Relaxed structures from a DFT study of Bi on Al's site at the 1/2⟨110⟩ 60° dislocation in Al (Fm-3m)

They can include metastable forms and reference structures, such as a clean host or a free molecule. Learned potentials proposed many of the starting structures, and made any amorphous part.

The defect in the dipole's cell (Al629Bi), relaxed in PBEsol with the first 423 atoms held:
630
Lattice="43.3893 0 -0.7098 1.2841 27.7781 0.7352 0 0 8.5178" pbc="T T T"
Al 42.283 10.453 -0.291
Al 39.009 12.646 -0.262
Al 24.313 5.518 -0.17
Al 40.767 8.048 -0.192
Al 37.442 10.248 -0.186
Al 34.174 12.468 -0.155
Al 36.067 0.99 -0.058
Al 37.671 3.33 -0.068
Al 29.294 5.449 -0.14
Al 34.268 5.519 -0.109
Al 39.254 5.678 -0.104
Al 26.018 7.792 -0.125
Al 30.944 7.769 -0.119
Al 21.109 7.94 -0.125
Al 35.867 7.873 -0.133
Al 27.684 10.086 -0.096
Al 32.569 10.109 -0.125
Al 22.811 10.21 -0.08
Al 41.154 1.187 -0.003
Al 42.734 3.523 -0.03
Al 2.209 8.272 0.344
Al 3.698 10.674 0.251
Al 0.896 5.864 0.652
Al 2.873 1.386 0.794
Al 4.491 3.717 0.83
Al 39.265 24.295 0.781
Al 44.328 24.488 0.819
Al 40.845 26.63 0.753
Al 41.233 19.77 0.943
Al 42.745 22.14 0.854
Al 8.019 1.49 0.991
Al 42.991 15.171 1.014
Al 39.718 17.365 1.043
Al 13.153 1.408 1.09
Al 9.747 3.768 1.118
Al 6.125 5.994 1.135
Al 41.42 12.756 1.096
Al 38.171 14.949 1.142
Al 14.944 3.61 1.175
Al 21.814 5.596 1.242
Al 43.195 8.152 1.166
Al 39.868 10.345 1.187
Al 36.594 12.546 1.214
Al 35.153 3.246 1.332
Al 26.805 5.466 1.262
Al 31.78 5.468 1.298
Al 36.758 5.592 1.316
Al 16.768 5.804 1.251
Al 41.759 5.77 1.322
Al 11.492 6.012 1.274
Al 28.48 7.762 1.299
Al 33.406 7.808 1.298
Al 23.559 7.853 1.292
Al 18.676 8.045 1.302
Al 38.322 7.954 1.264
Al 13.914 8.303 1.338
Al 25.244 10.131 1.331
Al 30.127 10.079 1.312
Al 35.008 10.167 1.269
Al 38.609 1.086 1.392
Al 40.196 3.424 1.367
Al 9.278 8.399 1.398
Al 20.391 10.314 1.353
Al 15.6 10.571 1.396
Al 17.28 12.84 1.433
Al 10.841 10.766 1.463
Al 12.485 13.056 1.479
Al 14.131 15.335 1.505
Al 9.285 15.421 1.545
Al 15.8 17.611 1.541
Al 2.543 26.828 1.519
Al 4.59 8.361 1.597
Al 6.091 10.733 1.584
Al 7.673 13.087 1.55
Al 4.438 15.35 1.617
Al 1.169 17.57 1.647
Al 6.042 17.709 1.586
Al 10.927 17.733 1.557
Al 2.744 19.945 1.594
Al 12.593 20.028 1.586
Al 7.667 20.05 1.58
Al 4.342 22.299 1.57
Al 14.298 22.302 1.631
Al 9.317 22.37 1.6
Al 5.97 24.639 1.578
Al 7.621 26.969 1.622
Al 2.851 12.971 1.67
Al 16.026 24.549 1.694
Al 10.992 24.67 1.651
Al 12.698 26.944 1.728
Al 1.298 10.569 1.763
Al 1.9 3.621 2.147
Al 38.295 26.529 2.14
Al 0.314 1.288 2.159
Al 3.465 5.945 2.217
Al 41.802 24.394 2.223
Al 43.389 26.731 2.198
Al 5.437 1.463 2.298
Al 43.678 19.864 2.326
Al 40.24 22.048 2.268
Al 7.12 3.751 2.441
Al 43.83 12.869 2.449
Al 42.132 17.473 2.403
Al 38.805 19.665 2.425
Al 15.714 1.298 2.523
Al 10.59 1.477 2.476
Al 42.283 10.453 2.548
Al 40.58 15.061 2.495
Al 17.508 3.488 2.596
Al 12.357 3.721 2.583
Al 40.767 8.048 2.648
Al 39.009 12.646 2.577
Al 29.294 5.449 2.7
Al 24.312 5.518 2.669
Al 34.268 5.519 2.73
Al 19.304 5.694 2.663
Al 39.254 5.678 2.736
Al 14.176 5.92 2.684
Al 8.78 6.023 2.666
Al 26.018 7.792 2.714
Al 30.943 7.769 2.72
Al 21.109 7.94 2.714
Al 35.867 7.873 2.706
Al 16.274 8.166 2.736
Al 27.684 10.086 2.743
Al 32.569 10.109 2.714
Al 37.442 10.248 2.653
Al 34.174 12.468 2.684
Al 36.067 0.99 2.781
Al 41.154 1.187 2.837
Al 37.671 3.33 2.771
Al 42.734 3.523 2.809
Al 11.592 8.408 2.785
Al 22.811 10.21 2.76
Al 17.988 10.436 2.791
Al 13.221 10.698 2.846
Al 19.672 12.708 2.832
Al 6.946 8.365 2.88
Al 8.466 10.761 2.934
Al 14.886 12.964 2.875
Al 10.078 13.096 2.929
Al 16.541 15.235 2.907
Al 11.711 15.399 2.942
Al 5.264 13.044 3.023
Al 6.861 15.402 2.995
Al 3.602 17.651 3.031
Al 8.484 17.739 2.988
Al 13.367 17.689 2.969
Al 5.204 20.01 3.003
Al 15.051 19.967 3.008
Al 10.131 20.057 3.002
Al 1.852 22.226 2.984
Al 6.83 22.35 3.002
Al 11.806 22.353 3.037
Al 3.457 24.572 2.968
Al 8.481 24.676 3.034
Al 5.082 26.911 2.983
Al 3.698 10.674 3.091
Al 2.017 15.271 3.087
Al 13.506 24.626 3.097
Al 10.161 26.978 3.105
Al 2.209 8.272 3.184
Al 15.237 26.868 3.173
Al 0.896 5.864 3.491
Al 2.873 1.386 3.633
Al 39.265 24.295 3.62
Al 40.845 26.63 3.592
Al 4.491 3.717 3.669
Al 42.745 22.14 3.694
Al 44.328 24.488 3.658
Al 8.019 1.49 3.83
Al 41.233 19.77 3.782
Al 13.153 1.408 3.929
Al 41.42 12.756 3.935
Al 42.991 15.171 3.853
Al 39.718 17.365 3.882
Al 14.944 3.61 4.014
Al 9.747 3.768 3.958
Al 6.125 5.994 3.974
Al 43.195 8.152 4.005
Al 39.868 10.345 4.027
Al 38.171 14.949 3.981
Al 26.805 5.466 4.102
Al 31.78 5.468 4.137
Al 21.814 5.596 4.082
Al 16.768 5.804 4.09
Al 11.492 6.012 4.114
Al 28.48 7.762 4.138
Al 33.406 7.808 4.137
Al 23.559 7.853 4.131
Al 18.676 8.045 4.142
Al 38.322 7.954 4.104
Al 35.008 10.167 4.108
Al 36.594 12.546 4.053
Al 38.609 1.086 4.231
Al 35.153 3.246 4.171
Al 40.196 3.424 4.206
Al 36.758 5.592 4.155
Al 41.759 5.77 4.161
Al 13.914 8.303 4.177
Al 9.278 8.399 4.238
Al 25.244 10.131 4.17
Al 30.127 10.079 4.152
Al 20.391 10.314 4.192
Al 15.6 10.571 4.235
Al 10.841 10.766 4.302
Al 17.28 12.84 4.272
Al 12.485 13.056 4.318
Al 14.131 15.335 4.344
Al 4.59 8.361 4.436
Al 6.091 10.733 4.423
Al 7.673 13.087 4.389
Al 9.285 15.421 4.384
Al 15.8 17.611 4.38
Al 6.042 17.709 4.425
Al 10.927 17.733 4.397
Al 2.744 19.945 4.433
Al 12.593 20.028 4.425
Al 7.667 20.05 4.419
Al 4.342 22.299 4.409
Al 9.317 22.37 4.44
Al 5.97 24.639 4.417
Al 2.543 26.828 4.358
Al 2.851 12.971 4.509
Al 4.438 15.35 4.456
Al 1.169 17.57 4.487
Al 14.298 22.302 4.47
Al 16.026 24.549 4.533
Al 10.992 24.67 4.49
Al 7.621 26.969 4.461
Al 1.298 10.569 4.602
Al 12.698 26.944 4.567
Al 0.314 1.288 4.998
Al 1.9 3.621 4.986
Al 38.295 26.529 4.98
Al 43.389 26.731 5.037
Al 5.437 1.463 5.137
Al 3.465 5.945 5.056
Al 40.24 22.048 5.107
Al 41.802 24.394 5.062
Al 42.132 17.473 5.243
Al 43.678 19.864 5.165
Al 10.59 1.477 5.316
Al 7.12 3.751 5.281
Al 43.83 12.869 5.289
Al 40.58 15.061 5.334
Al 38.805 19.665 5.265
Al 15.714 1.298 5.362
Al 17.508 3.488 5.436
Al 12.357 3.721 5.422
Al 42.283 10.453 5.387
Al 39.009 12.646 5.417
Al 29.294 5.449 5.539
Al 24.312 5.518 5.508
Al 19.304 5.694 5.502
Al 14.176 5.92 5.523
Al 8.78 6.023 5.506
Al 35.867 7.873 5.545
Al 40.767 8.048 5.487
Al 37.442 10.248 5.493
Al 34.174 12.468 5.523
Al 36.067 0.99 5.62
Al 37.671 3.33 5.61
Al 42.734 3.523 5.648
Al 34.268 5.519 5.57
Al 39.254 5.678 5.575
Al 26.018 7.792 5.553
Al 30.944 7.769 5.56
Al 21.109 7.94 5.553
Al 16.274 8.166 5.576
Al 11.592 8.408 5.624
Al 27.684 10.086 5.582
Al 32.569 10.109 5.554
Al 22.811 10.21 5.599
Al 17.988 10.436 5.63
Al 41.154 1.187 5.676
Al 6.946 8.365 5.72
Al 13.221 10.698 5.685
Al 19.672 12.708 5.671
Al 14.886 12.964 5.714
Al 16.541 15.235 5.746
Al 8.466 10.761 5.773
Al 10.078 13.096 5.768
Al 6.861 15.402 5.835
Al 11.711 15.399 5.781
Al 8.484 17.739 5.827
Al 13.367 17.689 5.809
Al 5.204 20.01 5.842
Al 15.051 19.967 5.847
Al 10.131 20.057 5.841
Al 1.852 22.226 5.823
Al 6.83 22.35 5.841
Al 3.457 24.572 5.807
Al 5.082 26.911 5.823
Al 3.698 10.674 5.93
Al 5.264 13.044 5.863
Al 2.017 15.271 5.926
Al 3.602 17.651 5.871
Al 11.806 22.353 5.877
Al 13.506 24.626 5.936
Al 8.481 24.676 5.873
Al 10.161 26.978 5.945
Al 2.209 8.272 6.023
Al 15.237 26.868 6.012
Al 0.896 5.864 6.33
Al 40.845 26.63 6.432
Al 2.873 1.386 6.472
Al 4.491 3.717 6.508
Al 42.745 22.14 6.533
Al 39.265 24.295 6.459
Al 44.328 24.488 6.497
Al 41.233 19.77 6.622
Al 8.019 1.49 6.669
Al 42.991 15.171 6.692
Al 39.718 17.365 6.722
Al 13.153 1.408 6.769
Al 9.747 3.768 6.797
Al 6.125 5.994 6.814
Al 43.195 8.152 6.845
Al 41.42 12.756 6.775
Al 38.171 14.949 6.82
Al 14.944 3.61 6.853
Al 26.805 5.466 6.941
Al 21.814 5.596 6.921
Al 16.768 5.804 6.929
Al 38.322 7.954 6.943
Al 35.008 10.167 6.948
Al 39.868 10.345 6.866
Al 36.594 12.546 6.893
Al 35.153 3.246 7.01
Al 40.196 3.424 7.046
Al 31.78 5.468 6.976
Al 36.758 5.592 6.995
Al 41.759 5.77 7
Al 11.493 6.012 6.953
Al 28.48 7.762 6.977
Al 33.406 7.808 6.976
Al 23.559 7.853 6.971
Al 18.676 8.045 6.981
Al 13.914 8.303 7.016
Al 25.244 10.131 7.01
Al 30.127 10.079 6.991
Al 20.391 10.314 7.032
Al 38.609 1.086 7.071
Al 9.278 8.399 7.077
Al 15.6 10.571 7.074
Al 10.841 10.766 7.142
Al 17.28 12.84 7.112
Al 7.673 13.087 7.228
Al 12.485 13.056 7.157
Al 14.131 15.335 7.183
Al 9.285 15.421 7.223
Al 15.8 17.611 7.219
Al 10.927 17.733 7.236
Al 4.342 22.299 7.248
Al 2.543 26.828 7.197
Al 4.59 8.361 7.275
Al 6.091 10.733 7.262
Al 2.851 12.971 7.348
Al 4.438 15.35 7.295
Al 1.169 17.57 7.326
Al 6.042 17.709 7.265
Al 2.744 19.945 7.273
Al 12.593 20.028 7.264
Al 7.667 20.05 7.258
Al 14.298 22.302 7.31
Al 9.317 22.37 7.279
Al 5.97 24.639 7.256
Al 10.992 24.67 7.33
Al 7.621 26.969 7.301
Al 1.298 10.569 7.442
Al 16.026 24.549 7.372
Al 12.698 26.944 7.406
Al 0.314 1.288 7.838
Al 1.9 3.621 7.826
Al 38.295 26.529 7.819
Al 3.465 5.945 7.895
Al 40.24 22.048 7.947
Al 41.802 24.394 7.901
Al 43.389 26.731 7.876
Al 5.437 1.463 7.977
Al 43.678 19.864 8.005
Al 7.12 3.751 8.12
Al 43.83 12.869 8.128
Al 42.132 17.473 8.082
Al 38.805 19.665 8.104
Al 15.714 1.298 8.202
Al 10.59 1.477 8.155
Al 40.58 15.061 8.174
Al 17.508 3.488 8.275
Al 12.357 3.721 8.262
Al 19.304 5.694 8.341
Al 8.78 6.023 8.345
Al 14.176 5.92 8.362
Al 16.274 8.166 8.415
Al 11.592 8.408 8.464
Al 17.988 10.436 8.47
Al 13.221 10.698 8.524
Al 19.672 12.708 8.511
Al 6.946 8.365 8.559
Al 8.466 10.761 8.613
Al 14.886 12.964 8.553
Al 10.078 13.096 8.607
Al 16.541 15.235 8.586
Al 11.711 15.399 8.621
Al 13.367 17.689 8.648
Al 3.457 24.572 8.647
Al 5.264 13.044 8.702
Al 6.861 15.402 8.674
Al 3.602 17.651 8.71
Al 8.484 17.739 8.667
Al 5.204 20.01 8.681
Al 15.051 19.967 8.687
Al 10.131 20.057 8.68
Al 1.852 22.226 8.663
Al 6.83 22.35 8.681
Al 11.806 22.353 8.716
Al 8.481 24.676 8.713
Al 5.082 26.911 8.662
Al 2.017 15.271 8.766
Al 13.506 24.626 8.776
Al 10.161 26.978 8.784
Al 15.237 26.868 8.852
Al 20.814 1.074 -0.3
Al 25.918 0.864 -0.247
Al 27.62 3.144 -0.179
Al 22.582 3.281 -0.229
Al 31.016 0.879 -0.139
Al 32.643 3.19 -0.111
Al 29.328 12.387 -0.087
Al 30.942 14.722 -0.097
Al 24.475 12.476 -0.046
Al 26.122 14.734 -0.024
Bi 27.269 21.888 0.215
Al 23.612 24.228 0.299
Al 32.639 21.814 0.444
Al 29.161 24.14 0.401
Al 25.43 26.447 0.387
Al 30.694 26.384 0.524
Al 34.183 24.124 0.673
Al 35.755 26.446 0.683
Al 37.731 21.954 0.827
Al 23.362 0.973 1.135
Al 18.265 1.184 1.11
Al 36.403 19.55 1.098
Al 28.455 0.834 1.224
Al 25.11 3.192 1.212
Al 20.049 3.381 1.18
Al 34.916 17.14 1.196
Al 33.539 0.92 1.331
Al 30.127 3.144 1.278
Al 31.752 12.413 1.303
Al 33.352 14.769 1.27
Al 26.899 12.41 1.356
Al 22.065 12.579 1.392
Al 28.538 14.692 1.364
Al 23.714 14.839 1.421
Al 30.143 17.038 1.353
Al 25.368 17.068 1.447
Al 31.681 19.411 1.374
Al 18.938 15.111 1.467
Al 20.619 17.381 1.506
Al 27.016 19.259 1.511
Al 22.327 19.65 1.559
Al 17.497 19.877 1.585
Al 24.275 21.907 1.635
Al 19.272 22.127 1.641
Al 30.095 21.798 1.706
Al 21.067 24.346 1.708
Al 26.143 24.19 1.802
Al 28.031 26.322 1.847
Al 22.87 26.546 1.785
Al 17.775 26.766 1.767
Al 31.612 24.1 1.96
Al 33.214 26.383 2.043
Al 35.182 21.874 2.14
Al 36.724 24.201 2.171
Al 20.812 1.077 2.538
Al 37.315 17.248 2.53
Al 25.919 0.867 2.594
Al 22.58 3.283 2.608
Al 35.764 14.844 2.625
Al 30.986 0.848 2.702
Al 27.62 3.145 2.664
Al 32.636 3.181 2.73
Al 30.943 14.725 2.743
Al 32.524 17.074 2.701
Al 34.022 19.451 2.666
Al 29.329 12.386 2.754
Al 24.476 12.477 2.794
Al 26.122 14.74 2.818
Al 27.773 16.992 2.834
Al 21.328 14.981 2.865
Al 23.006 17.253 2.9
Al 18.217 17.504 2.946
Al 29.33 19.43 2.857
Al 24.708 19.533 2.949
Al 19.928 19.773 2.996
Al 26.915 21.806 3.128
Al 21.776 22.021 3.053
Al 16.782 22.222 3.058
Al 23.598 24.243 3.144
Al 18.538 24.453 3.121
Al 28.816 24.012 3.202
Al 25.423 26.459 3.238
Al 20.315 26.657 3.195
Al 32.558 21.83 3.292
Al 30.589 26.303 3.362
Al 34.152 24.111 3.523
Al 35.747 26.44 3.525
Al 37.734 21.95 3.662
Al 18.265 1.184 3.95
Al 36.406 19.543 3.932
Al 23.357 0.984 3.972
Al 20.049 3.38 4.02
Al 34.918 17.138 4.032
Al 28.449 0.822 4.061
Al 30.125 3.14 4.116
Al 25.109 3.192 4.052
Al 31.752 12.412 4.142
Al 33.352 14.768 4.108
Al 33.523 0.909 4.169
Al 26.9 12.409 4.195
Al 22.067 12.583 4.231
Al 28.541 14.692 4.205
Al 30.143 17.056 4.188
Al 31.657 19.442 4.227
Al 23.718 14.849 4.261
Al 18.938 15.112 4.306
Al 25.38 17.11 4.282
Al 20.617 17.383 4.345
Al 27.04 19.352 4.319
Al 22.334 19.655 4.397
Al 17.495 19.876 4.424
Al 29.754 21.787 4.498
Al 24.304 21.918 4.463
Al 19.268 22.125 4.478
Al 21.055 24.345 4.547
Al 26.185 24.134 4.588
Al 22.857 26.552 4.624
Al 17.776 26.766 4.607
Al 28.016 26.313 4.698
Al 31.471 24.024 4.788
Al 33.165 26.346 4.877
Al 35.212 21.863 4.972
Al 36.738 24.201 5.004
Al 25.917 0.866 5.435
Al 20.811 1.075 5.38
Al 37.315 17.248 5.369
Al 30.981 0.84 5.537
Al 27.619 3.145 5.499
Al 22.581 3.282 5.45
Al 35.764 14.844 5.464
Al 32.523 17.071 5.534
Al 34.032 19.436 5.496
Al 32.635 3.179 5.567
Al 29.33 12.385 5.592
Al 24.477 12.479 5.632
Al 30.943 14.724 5.58
Al 26.123 14.747 5.652
Al 21.329 14.98 5.703
Al 27.773 17.007 5.656
Al 23.005 17.252 5.735
Al 29.334 19.42 5.732
Al 18.217 17.503 5.785
Al 24.707 19.529 5.79
Al 19.927 19.772 5.833
Al 26.904 21.746 5.802
Al 21.774 22.02 5.891
Al 16.783 22.222 5.897
Al 23.593 24.24 5.964
Al 18.539 24.453 5.963
Al 25.413 26.47 6.05
Al 20.315 26.657 6.036
Al 32.633 21.82 6.101
Al 28.788 23.97 6.089
Al 30.574 26.282 6.204
Al 34.202 24.119 6.343
Al 35.76 26.447 6.356
Al 37.737 21.951 6.503
Al 23.36 0.975 6.816
Al 18.265 1.184 6.79
Al 36.407 19.544 6.773
Al 28.445 0.825 6.896
Al 25.108 3.192 6.892
Al 20.049 3.381 6.86
Al 33.352 14.767 6.947
Al 34.917 17.135 6.872
Al 33.54 0.923 7.005
Al 30.125 3.14 6.952
Al 26.9 12.412 7.034
Al 31.752 12.413 6.98
Al 28.538 14.697 7.039
Al 30.143 17.04 7.029
Al 31.69 19.41 7.048
Al 22.066 12.579 7.07
Al 23.715 14.842 7.099
Al 18.938 15.111 7.145
Al 25.371 17.08 7.119
Al 27.022 19.279 7.141
Al 20.618 17.381 7.184
Al 22.327 19.65 7.234
Al 17.497 19.877 7.263
Al 30.113 21.792 7.323
Al 24.271 21.895 7.293
Al 19.273 22.127 7.316
Al 26.094 24.191 7.363
Al 21.069 24.345 7.387
Al 17.776 26.767 7.447
Al 28.006 26.299 7.54
Al 22.869 26.545 7.466
Al 31.658 24.087 7.614
Al 33.228 26.385 7.707
Al 35.211 21.865 7.816
Al 36.734 24.202 7.846
Al 37.314 17.25 8.209
Al 35.764 14.844 8.305
Al 34.035 19.438 8.336
Al 32.525 17.065 8.377
Al 21.326 14.978 8.543
Al 27.77 16.99 8.503
Al 29.353 19.391 8.544
Al 23.003 17.246 8.576
Al 18.217 17.503 8.625
Al 24.693 19.497 8.63
Al 19.922 19.769 8.673
Al 21.759 22.017 8.731
Al 16.785 22.222 8.736
Al 18.541 24.453 8.801
Al 20.32 26.655 8.874
